Relaxed structures from a DFT study of SiMe3(NMe2) adsorbed on bare β-Mo2N(001)

They can include metastable forms and reference structures, such as a clean host or a free molecule. Learned potentials proposed many of the starting structures, and made any amorphous part.

A slab (C5H15Mo64N33Si), relaxed in r2SCAN+rVV10 with the first 48 atoms held:
118
Lattice="12.0144 0 0 0 12.0144 0 0 0 27" pbc="T T F"
Mo 3.004 0 5
Mo 9.011 0 5
Mo 0 3.004 5
Mo 6.007 3.004 5
Mo 3.004 6.007 5
Mo 9.011 6.007 5
Mo 0 9.011 5
Mo 6.007 9.011 5
N 4.505 1.502 5.111
N 10.513 1.502 5.111
N 1.502 4.505 5.111
N 7.509 4.505 5.111
N 4.505 7.509 5.111
N 10.513 7.509 5.111
N 1.502 10.513 5.111
N 7.509 10.513 5.111
Mo 0 0 5.221
Mo 6.007 0 5.221
Mo 3.004 3.004 5.221
Mo 9.011 3.004 5.221
Mo 0 6.007 5.221
Mo 6.007 6.007 5.221
Mo 3.004 9.011 5.221
Mo 9.011 9.011 5.221
Mo 1.502 1.502 6.975
Mo 7.509 1.502 6.975
Mo 4.505 4.505 6.975
Mo 10.513 4.505 6.975
Mo 1.502 7.509 6.975
Mo 7.509 7.509 6.975
Mo 4.505 10.513 6.975
Mo 10.513 10.513 6.975
N 3.004 0 7.085
N 9.011 0 7.085
N 0 3.004 7.085
N 6.007 3.004 7.085
N 3.004 6.007 7.085
N 9.011 6.007 7.085
N 0 9.011 7.085
N 6.007 9.011 7.085
Mo 4.505 1.502 7.196
Mo 10.513 1.502 7.196
Mo 1.502 4.505 7.196
Mo 7.509 4.505 7.196
Mo 4.505 7.509 7.196
Mo 10.513 7.509 7.196
Mo 1.502 10.513 7.196
Mo 7.509 10.513 7.196
N 1.505 1.498 9.046
N 7.506 1.503 9.081
N 4.499 4.497 9.079
N 10.514 4.504 9.077
N 1.5 7.512 9.08
N 7.509 7.509 9.086
N 4.498 10.52 9.072
N 10.521 10.519 9.078
Mo 0.023 0.011 9.183
Mo 5.997 0.009 9.188
Mo 2.992 2.981 9.183
Mo 9.007 3.007 9.187
Mo 6.004 5.999 9.186
Mo 12.011 6.011 9.187
Mo 2.995 9.021 9.188
Mo 9.019 9.014 9.186
Mo 2.994 0.009 9.327
Mo 0.004 2.999 9.318
Mo 6.004 3.001 9.306
Mo 3.006 6.011 9.301
Mo 9.01 6.008 9.306
Mo 0.003 9.014 9.306
Mo 6.008 9.01 9.302
Mo 9.007 12.012 9.301
Mo 4.512 1.497 10.994
Mo 10.494 1.5 10.965
Mo 1.504 4.524 10.965
Mo 7.511 4.505 10.97
Mo 4.509 7.506 10.969
Mo 10.513 7.507 10.969
Mo 1.507 10.505 10.994
Mo 7.512 10.509 10.969
Mo 1.471 1.532 11.135
Mo 7.518 1.501 11.068
Mo 10.513 4.505 11.061
Mo 4.538 4.552 11.065
Mo 1.502 7.499 11.068
Mo 7.507 7.511 11.073
Mo 4.525 10.494 11.054
Mo 10.465 10.48 11.064
N 3.017 3.029 11.3
N 11.988 12.001 11.298
N 9.005 3.012 11.373
N 6.025 6.021 11.383
N 12.006 6.012 11.373
N 3.019 8.995 11.354
N 8.997 8.993 11.383
N 6.023 11.999 11.356
H 4.175 1.985 13.288
H 11.167 2.176 13.344
H 0.836 3.849 13.35
H 0.998 10.841 13.281
H 4.666 0.282 13.536
N 1.22 1.78 13.513
H 2.706 10.351 13.504
H 11.56 0.473 13.689
H 2.535 3.446 13.695
C 11.834 1.503 13.908
C 1.504 3.177 13.913
C 4.11 1.118 13.97
C 1.873 10.899 13.954
Si 2.342 0.649 14.371
H 1.57 10.345 14.848
H 4.65 1.433 14.868
H 11.675 1.706 14.974
H 1.3 3.334 14.979
C 2.114 0.862 16.219
H 1.107 0.609 16.555
H 2.349 1.871 16.564
H 2.803 0.181 16.727

A slab (C5H15Mo64N33Si), relaxed in r2SCAN+rVV10 with the first 48 atoms held:
118
Lattice="12.0144 0 0 0 12.0144 0 0 0 27" pbc="T T F"
Mo 3.004 0 5
Mo 9.011 0 5
Mo 0 3.004 5
Mo 6.007 3.004 5
Mo 3.004 6.007 5
Mo 9.011 6.007 5
Mo 0 9.011 5
Mo 6.007 9.011 5
N 4.505 1.502 5.111
N 10.513 1.502 5.111
N 1.502 4.505 5.111
N 7.509 4.505 5.111
N 4.505 7.509 5.111
N 10.513 7.509 5.111
N 1.502 10.513 5.111
N 7.509 10.513 5.111
Mo 0 0 5.221
Mo 6.007 0 5.221
Mo 3.004 3.004 5.221
Mo 9.011 3.004 5.221
Mo 0 6.007 5.221
Mo 6.007 6.007 5.221
Mo 3.004 9.011 5.221
Mo 9.011 9.011 5.221
Mo 1.502 1.502 6.975
Mo 7.509 1.502 6.975
Mo 4.505 4.505 6.975
Mo 10.513 4.505 6.975
Mo 1.502 7.509 6.975
Mo 7.509 7.509 6.975
Mo 4.505 10.513 6.975
Mo 10.513 10.513 6.975
N 3.004 0 7.085
N 9.011 0 7.085
N 0 3.004 7.085
N 6.007 3.004 7.085
N 3.004 6.007 7.085
N 9.011 6.007 7.085
N 0 9.011 7.085
N 6.007 9.011 7.085
Mo 4.505 1.502 7.196
Mo 10.513 1.502 7.196
Mo 1.502 4.505 7.196
Mo 7.509 4.505 7.196
Mo 4.505 7.509 7.196
Mo 10.513 7.509 7.196
Mo 1.502 10.513 7.196
Mo 7.509 10.513 7.196
N 1.506 1.506 9.043
N 7.505 1.503 9.081
N 4.499 4.499 9.07
N 10.517 4.501 9.081
N 1.503 7.506 9.081
N 7.508 7.508 9.085
N 4.501 10.517 9.081
N 10.518 10.518 9.075
Mo 0.015 0.015 9.158
Mo 6.001 0.003 9.195
Mo 2.985 2.986 9.193
Mo 9.011 3.006 9.189
Mo 0.002 6.001 9.194
Mo 6.003 6.004 9.181
Mo 3.006 9.011 9.189
Mo 9.015 9.015 9.186
Mo 3 0.016 9.327
Mo 9.007 -0.001 9.301
Mo 0.016 2.999 9.327
Mo 6.011 3.007 9.303
Mo 3.007 6.011 9.302
Mo 9.015 6.01 9.307
Mo -0.001 9.006 9.301
Mo 6.01 9.015 9.307
Mo 4.519 1.511 10.993
Mo 10.491 1.498 10.96
Mo 1.51 4.519 10.992
Mo 7.516 4.507 10.967
Mo 4.507 7.516 10.967
Mo 10.514 7.508 10.973
Mo 1.498 10.491 10.959
Mo 7.508 10.514 10.974
Mo 1.478 1.477 11.134
Mo 7.523 1.502 11.069
Mo 10.508 4.502 11.068
Mo 4.55 4.55 11.052
Mo 1.503 7.521 11.068
Mo 7.508 7.509 11.072
Mo 4.502 10.508 11.068
Mo 10.472 10.472 11.061
N 3.017 3.018 11.308
N 11.985 11.985 11.272
N 9.008 3.01 11.381
N 6.022 6.022 11.381
N 12.006 6.02 11.366
N 3.01 9.008 11.381
N 8.994 8.994 11.38
N 6.021 12.006 11.367
H 4.165 1.064 13.253
H 1.065 4.17 13.257
H 11.242 0.893 13.442
H 0.89 11.244 13.447
N 1.304 1.306 13.53
H 4.763 2.736 13.5
H 2.733 4.768 13.511
H 11.642 2.611 13.665
H 2.61 11.645 13.662
C 11.922 1.595 13.942
C 1.594 11.924 13.942
C 4.184 1.924 13.952
C 1.922 4.186 13.959
Si 2.434 2.435 14.382
H 4.739 1.572 14.824
H 1.566 4.735 14.834
H 11.788 1.458 15.023
H 1.463 11.791 15.024
C 2.235 2.23 16.233
H 2.488 1.228 16.584
H 1.233 2.479 16.587
H 2.927 2.924 16.72

A slab (C5H15Mo64N33Si), relaxed in r2SCAN+rVV10 with the first 48 atoms held:
118
Lattice="12.0144 0 0 0 12.0144 0 0 0 27" pbc="T T F"
Mo 3.004 0 5
Mo 9.011 0 5
Mo 0 3.004 5
Mo 6.007 3.004 5
Mo 3.004 6.007 5
Mo 9.011 6.007 5
Mo 0 9.011 5
Mo 6.007 9.011 5
N 4.505 1.502 5.111
N 10.513 1.502 5.111
N 1.502 4.505 5.111
N 7.509 4.505 5.111
N 4.505 7.509 5.111
N 10.513 7.509 5.111
N 1.502 10.513 5.111
N 7.509 10.513 5.111
Mo 0 0 5.221
Mo 6.007 0 5.221
Mo 3.004 3.004 5.221
Mo 9.011 3.004 5.221
Mo 0 6.007 5.221
Mo 6.007 6.007 5.221
Mo 3.004 9.011 5.221
Mo 9.011 9.011 5.221
Mo 1.502 1.502 6.975
Mo 7.509 1.502 6.975
Mo 4.505 4.505 6.975
Mo 10.513 4.505 6.975
Mo 1.502 7.509 6.975
Mo 7.509 7.509 6.975
Mo 4.505 10.513 6.975
Mo 10.513 10.513 6.975
N 3.004 0 7.085
N 9.011 0 7.085
N 0 3.004 7.085
N 6.007 3.004 7.085
N 3.004 6.007 7.085
N 9.011 6.007 7.085
N 0 9.011 7.085
N 6.007 9.011 7.085
Mo 4.505 1.502 7.196
Mo 10.513 1.502 7.196
Mo 1.502 4.505 7.196
Mo 7.509 4.505 7.196
Mo 4.505 7.509 7.196
Mo 10.513 7.509 7.196
Mo 1.502 10.513 7.196
Mo 7.509 10.513 7.196
N 1.509 1.504 9.059
N 7.501 1.501 9.063
N 4.505 4.497 9.062
N 10.509 4.5 9.088
N 1.508 7.515 9.084
N 7.504 7.506 9.088
N 4.507 10.52 9.059
N 10.519 10.519 9.084
Mo 0.014 0.012 9.182
Mo 5.99 0.008 9.159
Mo 3.012 2.986 9.159
Mo 9 2.997 9.189
Mo -0.001 6.01 9.188
Mo 6.001 5.997 9.189
Mo 3.016 9.025 9.182
Mo 9.013 9.01 9.188
Mo 3.005 0.002 9.315
Mo 0.007 3.004 9.311
Mo 6.005 3.002 9.308
Mo 3.002 6.005 9.303
Mo 9.011 6.008 9.309
Mo 6.008 9.018 9.311
Mo 12.012 9.009 9.304
Mo 9.008 12.013 9.303
Mo 4.531 1.528 11.045
Mo 10.513 1.499 10.971
Mo 1.507 4.506 10.969
Mo 7.528 4.525 10.957
Mo 4.503 7.509 10.971
Mo 10.511 7.507 10.969
Mo 1.473 10.484 10.951
Mo 7.509 10.518 10.969
Mo 1.473 1.464 11.077
Mo 7.557 1.525 11.057
Mo 10.536 4.505 11.074
Mo 4.528 4.553 11.057
Mo 1.482 7.472 11.071
Mo 7.509 7.533 11.074
Mo 4.468 10.484 11.077
Mo 10.476 10.494 11.071
N 2.992 3.023 11.276
N 2.975 8.98 11.346
N 6.026 12.004 11.276
N 11.984 11.987 11.347
N 9.033 3.023 11.375
N 6.026 6.029 11.375
N 12.004 6.003 11.381
N 9.006 9.001 11.38
H 1.824 2.033 13.301
H 6.856 2.21 13.313
H 5.201 3.86 13.313
H 5.042 10.841 13.307
H 1.382 0.295 13.44
H 3.298 10.406 13.415
N 4.794 1.796 13.483
H 6.475 0.496 13.653
H 3.488 3.472 13.652
C 1.904 1.125 13.928
C 6.194 1.523 13.872
C 4.516 3.195 13.872
C 4.125 10.918 13.92
Si 3.672 0.671 14.341
H 1.331 1.373 14.827
H 4.353 10.335 14.817
H 6.361 1.728 14.938
H 4.72 3.363 14.937
C 3.897 0.891 16.188
H 4.906 0.645 16.527
H 3.658 1.901 16.528
H 3.212 0.209 16.7

A slab (C5H15Mo64N33Si), relaxed in r2SCAN+rVV10 with the first 48 atoms held:
118
Lattice="12.0144 0 0 0 12.0144 0 0 0 27" pbc="T T F"
Mo 3.004 0 5
Mo 9.011 0 5
Mo 0 3.004 5
Mo 6.007 3.004 5
Mo 3.004 6.007 5
Mo 9.011 6.007 5
Mo 0 9.011 5
Mo 6.007 9.011 5
N 4.505 1.502 5.111
N 10.513 1.502 5.111
N 1.502 4.505 5.111
N 7.509 4.505 5.111
N 4.505 7.509 5.111
N 10.513 7.509 5.111
N 1.502 10.513 5.111
N 7.509 10.513 5.111
Mo 0 0 5.221
Mo 6.007 0 5.221
Mo 3.004 3.004 5.221
Mo 9.011 3.004 5.221
Mo 0 6.007 5.221
Mo 6.007 6.007 5.221
Mo 3.004 9.011 5.221
Mo 9.011 9.011 5.221
Mo 1.502 1.502 6.975
Mo 7.509 1.502 6.975
Mo 4.505 4.505 6.975
Mo 10.513 4.505 6.975
Mo 1.502 7.509 6.975
Mo 7.509 7.509 6.975
Mo 4.505 10.513 6.975
Mo 10.513 10.513 6.975
N 3.004 0 7.085
N 9.011 0 7.085
N 0 3.004 7.085
N 6.007 3.004 7.085
N 3.004 6.007 7.085
N 9.011 6.007 7.085
N 0 9.011 7.085
N 6.007 9.011 7.085
Mo 4.505 1.502 7.196
Mo 10.513 1.502 7.196
Mo 1.502 4.505 7.196
Mo 7.509 4.505 7.196
Mo 4.505 7.509 7.196
Mo 10.513 7.509 7.196
Mo 1.502 10.513 7.196
Mo 7.509 10.513 7.196
N 1.505 1.5 9.078
N 7.503 1.497 9.052
N 4.508 4.503 9.081
N 10.507 4.5 9.085
N 1.507 7.514 9.087
N 7.507 7.511 9.078
N 4.513 10.52 9.057
N 10.51 10.515 9.079
Mo -0.001 -0.001 9.184
Mo 6.012 0.004 9.171
Mo 3.01 3.001 9.19
Mo 8.996 2.989 9.181
Mo -0.001 6.006 9.189
Mo 6.006 6.006 9.186
Mo 3.015 9.024 9.187
Mo 9.007 9.016 9.188
Mo 3.004 -0.001 9.306
Mo 9.006 0.003 9.311
Mo 0.003 3.007 9.305
Mo 6.011 2.999 9.314
Mo 3.001 6.005 9.308
Mo 9.013 6.009 9.306
Mo 6.006 9.014 9.309
Mo 12.013 9.008 9.307
Mo 4.499 1.495 10.983
Mo 10.532 1.509 10.962
Mo 1.506 4.502 10.972
Mo 7.515 4.522 10.966
Mo 4.502 7.497 10.968
Mo 10.51 7.513 10.972
Mo 1.486 10.507 10.961
Mo 7.503 10.505 10.983
Mo 1.492 1.499 11.063
Mo 7.549 1.538 11.088
Mo 4.513 4.51 11.069
Mo 10.54 4.531 11.071
Mo 1.485 7.494 11.074
Mo 7.503 7.504 11.065
Mo 4.46 10.475 11.072
Mo 10.516 10.524 11.066
N 9.043 3.037 11.34
N 6.005 12.009 11.299
N 0.002 0 11.377
N 2.996 3.01 11.361
N 0.005 6.011 11.384
N 6.007 6.009 11.376
N 2.978 8.983 11.366
N 9.02 9.003 11.356
H 3.985 11.009 13.099
H 8.37 0.969 13.176
H 6.809 1.92 13.241
H 4.346 1.464 13.292
H 7.129 10.037 13.326
C 7.591 1.405 13.832
H 4.991 9.92 14.15
C 4.392 10.828 14.136
H 8.643 10.443 14.165
C 7.559 10.377 14.287
C 4.418 1.191 14.38
H 8.086 2.184 14.415
N 5.124 11.974 14.583
H 3.384 1.134 14.735
H 3.48 10.658 14.722
Si 6.847 -0.001 14.834
H 4.913 2.03 14.872
H 7.355 9.567 14.992
C 7.233 0.311 16.632
H 8.312 0.383 16.796
H 6.787 1.249 16.971
H 6.846 11.525 17.265

A slab (C5H15Mo64N33Si), relaxed in rev-vdW-DF2 with the first 48 atoms held:
118
Lattice="12.0456 0 0 0 12.0456 0 0 0 27.0702" pbc="T T F"
Mo 3.012 0 5.013
Mo 9.034 0 5.013
Mo 0 3.012 5.013
Mo 6.023 3.012 5.013
Mo 3.012 6.023 5.013
Mo 9.034 6.023 5.013
Mo 0 9.034 5.013
Mo 6.023 9.034 5.013
N 4.517 1.506 5.124
N 10.54 1.506 5.124
N 1.506 4.517 5.124
N 7.529 4.517 5.124
N 4.517 7.529 5.124
N 10.54 7.529 5.124
N 1.506 10.54 5.124
N 7.529 10.54 5.124
Mo 0 0 5.235
Mo 6.023 0 5.235
Mo 3.012 3.012 5.235
Mo 9.034 3.012 5.235
Mo 0 6.023 5.235
Mo 6.023 6.023 5.235
Mo 3.012 9.034 5.235
Mo 9.034 9.034 5.235
Mo 1.506 1.506 6.993
Mo 7.529 1.506 6.993
Mo 4.517 4.517 6.993
Mo 10.54 4.517 6.993
Mo 1.506 7.529 6.993
Mo 7.529 7.529 6.993
Mo 4.517 10.54 6.993
Mo 10.54 10.54 6.993
N 3.012 0 7.103
N 9.034 0 7.103
N 0 3.012 7.103
N 6.023 3.012 7.103
N 3.012 6.023 7.103
N 9.034 6.023 7.103
N 0 9.034 7.103
N 6.023 9.034 7.103
Mo 4.517 1.506 7.215
Mo 10.54 1.506 7.215
Mo 1.506 4.517 7.215
Mo 7.529 4.517 7.215
Mo 4.517 7.529 7.215
Mo 10.54 7.529 7.215
Mo 1.506 10.54 7.215
Mo 7.529 10.54 7.215
N 1.508 1.503 9.077
N 7.526 1.508 9.106
N 4.512 4.511 9.104
N 10.541 4.516 9.104
N 1.504 7.531 9.106
N 7.528 7.529 9.11
N 4.511 10.546 9.1
N 10.546 10.545 9.104
Mo 0.019 0.011 9.21
Mo 6.014 0.007 9.211
Mo 3.001 2.992 9.21
Mo 9.032 3.015 9.209
Mo 6.02 6.018 9.208
Mo 12.042 6.026 9.209
Mo 3.004 9.043 9.211
Mo 9.039 9.037 9.207
Mo 3.003 0.009 9.343
Mo 0.005 3.007 9.338
Mo 6.021 3.01 9.324
Mo 3.013 6.026 9.321
Mo 9.033 6.024 9.325
Mo 0.002 9.037 9.324
Mo 6.024 9.034 9.322
Mo 9.031 12.044 9.321
Mo 4.526 1.501 11.027
Mo 10.521 1.504 11.002
Mo 1.507 4.536 11.002
Mo 7.529 4.518 11.009
Mo 4.521 7.526 11.009
Mo 10.539 7.528 11.01
Mo 1.511 10.531 11.025
Mo 7.532 10.536 11.01
Mo 7.537 1.506 11.1
Mo 10.539 4.518 11.096
Mo 4.547 4.557 11.098
Mo 1.505 7.522 11.101
Mo 7.528 7.53 11.104
Mo 4.532 10.524 11.088
Mo 10.502 10.511 11.098
Mo 1.482 1.529 11.174
N 3.024 3.035 11.327
N 12.023 12.032 11.329
N 9.029 3.019 11.391
N 6.038 6.034 11.399
N 12.038 6.029 11.39
N 3.024 9.021 11.378
N 9.024 9.02 11.399
N 6.037 12.033 11.377
H 4.226 1.978 13.31
H 1.085 10.83 13.331
H 11.208 2.14 13.394
H 0.843 3.846 13.382
H 4.731 0.274 13.62
N 1.246 1.77 13.558
H 11.63 0.432 13.747
H 2.557 3.455 13.737
H 2.783 10.338 13.676
C 4.163 1.126 14.025
C 11.893 1.475 13.962
C 1.519 3.176 13.954
C 1.925 10.913 14.058
Si 2.391 0.65 14.437
H 4.699 1.48 14.922
H 11.734 1.682 15.036
H 1.311 3.338 15.027
H 1.56 10.399 14.963
C 2.169 0.9 16.291
H 1.154 0.658 16.639
H 2.414 1.921 16.618
H 2.861 0.218 16.812

A slab (C5H15Mo64N33Si), relaxed in vdW-DF2 with the first 48 atoms held:
118
Lattice="12.3616 0 0 0 12.3616 0 0 0 27.7803" pbc="T T F"
Mo 3.091 0 5.144
Mo 9.271 0 5.144
Mo 0 3.091 5.144
Mo 6.181 3.091 5.144
Mo 3.091 6.181 5.144
Mo 9.271 6.181 5.144
Mo 0 9.271 5.144
Mo 6.181 9.271 5.144
N 4.635 1.545 5.259
N 10.817 1.545 5.259
N 1.545 4.635 5.259
N 7.726 4.635 5.259
N 4.635 7.726 5.259
N 10.817 7.726 5.259
N 1.545 10.817 5.259
N 7.726 10.817 5.259
Mo 0 0 5.372
Mo 6.181 0 5.372
Mo 3.091 3.091 5.372
Mo 9.271 3.091 5.372
Mo 0 6.181 5.372
Mo 6.181 6.181 5.372
Mo 3.091 9.271 5.372
Mo 9.271 9.271 5.372
Mo 1.545 1.545 7.177
Mo 7.726 1.545 7.177
Mo 4.635 4.635 7.177
Mo 10.817 4.635 7.177
Mo 1.545 7.726 7.177
Mo 7.726 7.726 7.177
Mo 4.635 10.817 7.177
Mo 10.817 10.817 7.177
N 3.091 0 7.29
N 9.271 0 7.29
N 0 3.091 7.29
N 6.181 3.091 7.29
N 3.091 6.181 7.29
N 9.271 6.181 7.29
N 0 9.271 7.29
N 6.181 9.271 7.29
Mo 4.635 1.545 7.404
Mo 10.817 1.545 7.404
Mo 1.545 4.635 7.404
Mo 7.726 4.635 7.404
Mo 4.635 7.726 7.404
Mo 10.817 7.726 7.404
Mo 1.545 10.817 7.404
Mo 7.726 10.817 7.404
N 1.546 1.543 9.338
N 7.724 1.546 9.358
N 4.627 4.627 9.358
N 10.82 4.632 9.358
N 1.544 7.728 9.358
N 7.726 7.726 9.366
N 4.629 10.823 9.354
N 10.825 10.825 9.358
Mo 0.021 0.017 9.465
Mo 6.175 0.003 9.461
Mo 3.072 3.068 9.466
Mo 9.269 3.095 9.46
Mo 6.176 6.175 9.46
Mo 12.357 6.183 9.46
Mo 3.087 9.277 9.461
Mo 9.277 9.276 9.46
Mo 3.081 0.01 9.637
Mo 0.007 3.083 9.637
Mo 6.185 3.096 9.612
Mo 3.096 6.187 9.61
Mo 9.27 6.181 9.616
Mo 6.181 9.271 9.613
Mo 12.356 9.267 9.612
Mo 9.265 12.356 9.61
Mo 10.795 1.536 11.307
Mo 4.652 1.551 11.316
Mo 7.73 4.634 11.318
Mo 1.554 4.658 11.307
Mo 4.635 7.73 11.318
Mo 10.818 7.722 11.318
Mo 1.539 10.8 11.316
Mo 7.722 10.817 11.318
Mo 7.732 1.546 11.408
Mo 10.819 4.633 11.406
Mo 4.675 4.681 11.408
Mo 1.543 7.72 11.408
Mo 7.724 7.727 11.415
Mo 4.641 10.812 11.4
Mo 10.77 10.776 11.407
Mo 1.539 1.553 11.494
N 3.112 3.117 11.646
N 12.336 12.34 11.643
N 9.268 3.096 11.697
N 6.198 6.197 11.71
N 12.356 6.184 11.698
N 3.098 9.265 11.69
N 9.254 9.254 11.71
N 6.188 12.355 11.691
H 4.361 1.753 13.825
H 1.324 11.091 13.839
H 11.611 2.111 13.901
H 0.956 3.833 13.906
N 1.342 1.743 14.111
H 12.019 0.422 14.255
H 2.65 3.438 14.251
H 2.912 10.6 14.441
H 4.882 0.225 14.543
C 12.271 1.456 14.481
C 1.619 3.177 14.481
C 4.258 1.107 14.707
C 2.023 11.189 14.68
Si 2.459 0.632 15.062
H 4.684 1.666 15.546
H 12.085 1.653 15.544
H 1.424 3.36 15.546
H 1.533 10.721 15.539
C 2.172 0.891 16.922
H 1.155 0.638 17.232
H 2.384 1.913 17.245
H 2.851 0.23 17.47
